Relaxed point defects in BaNiO3 (P63/mmc)

Each is one defect in a periodic cell, named by the atoms that it adds and removes. Nearby atoms may have rearranged, and its site needn't be the most stable one. Unless it was free, the lattice is the bulk crystal's, which may come from another functional.

One O vacancy (Ba16Ni16O47, net moment 2 μB), relaxed in r2SCAN:
79
Lattice="-5.6207 0 9.1228 5.6207 -9.7353 0 11.2413 -19.4705 18.2455" pbc="T T T"
Ba 5.613 -9.726 0.003
O 4.015 -8.797 2.281
O 2.81 -6.703 2.281
O 1.197 -3.922 2.281
O 0 -1.846 2.281
Ni 2.81 -8.102 3.512
Ni -0.011 -3.239 3.512
O -1.38 -2.347 4.538
O 2.81 -9.695 4.585
Ba 5.613 -9.726 4.559
O 0.037 -4.826 4.598
Ba 5.621 -12.956 6.842
O 4.014 -10.665 6.842
Ba 2.81 -8.098 6.816
O 1.209 -5.79 6.842
Ni 2.81 -11.361 8.08
Ni 0.023 -6.48 8.083
O 4.202 -12.187 9.138
O 2.81 -9.757 9.055
O -1.39 -7.32 9.118
O -0.037 -4.826 9.086
O -4.202 -2.451 9.138
O 1.444 -7.141 9.212
Ni 2.81 -8.146 10.08
Ni 5.632 -12.974 10.172
O 9.624 -18.387 11.403
O 4.424 -13.657 11.403
O 6.841 -13.686 11.403
O 5.621 -11.582 11.403
Ba 2.81 -11.337 11.403
O 1.617 -8.652 11.403
Ba -0.068 -6.45 11.403
Ni 5.632 -12.974 12.635
Ni 8.431 -17.881 12.727
O 7.065 -16.877 13.595
Ba 2.81 -14.59 13.714
O 5.584 -14.562 13.721
O 1.419 -12.187 13.669
O 4.202 -12.187 13.669
O -1.39 -7.32 13.689
O 8.431 -19.493 13.752
Ni 5.643 -16.215 14.724
Ni 2.81 -11.361 14.727
Ba 11.241 -22.691 15.965
O 9.635 -20.401 15.965
Ba 8.431 -17.833 15.991
O 5.621 -17.607 15.965
O 4.412 -15.525 15.965
O 6.83 -15.525 15.965
O 2.81 -12.77 16.011
O 1.607 -10.665 15.965
Ni 8.431 -21.093 17.198
Ni 5.598 -16.215 17.206
Ba 2.81 -14.504 18.128
O 11.278 -24.297 18.209
Ba 5.628 -19.461 18.248
O 8.431 -19.43 18.222
O 7.011 -17.056 18.24
O 9.861 -21.817 18.268
O 4.177 -16.877 18.335
O 1.38 -12.082 18.268
Ni 11.23 -22.71 19.294
Ni 8.431 -17.838 19.295
O 10.021 -23.421 20.526
Ba 8.431 -21.067 20.526
O 7.226 -18.532 20.526
Ba 5.689 -16.185 20.526
O 4.177 -16.877 22.718
O 12.632 -26.791 22.812
O 7.001 -21.817 22.784
Ba 5.628 -19.461 22.804
Ba 8.431 -24.239 22.924
Ni 11.219 -25.95 23.846
Ni 8.431 -21.093 23.854
O 8.431 -22.506 25.042
O 11.241 -27.342 25.088
O 10.032 -25.26 25.088
O 7.227 -20.401 25.088
Ba 8.431 -24.325 27.338
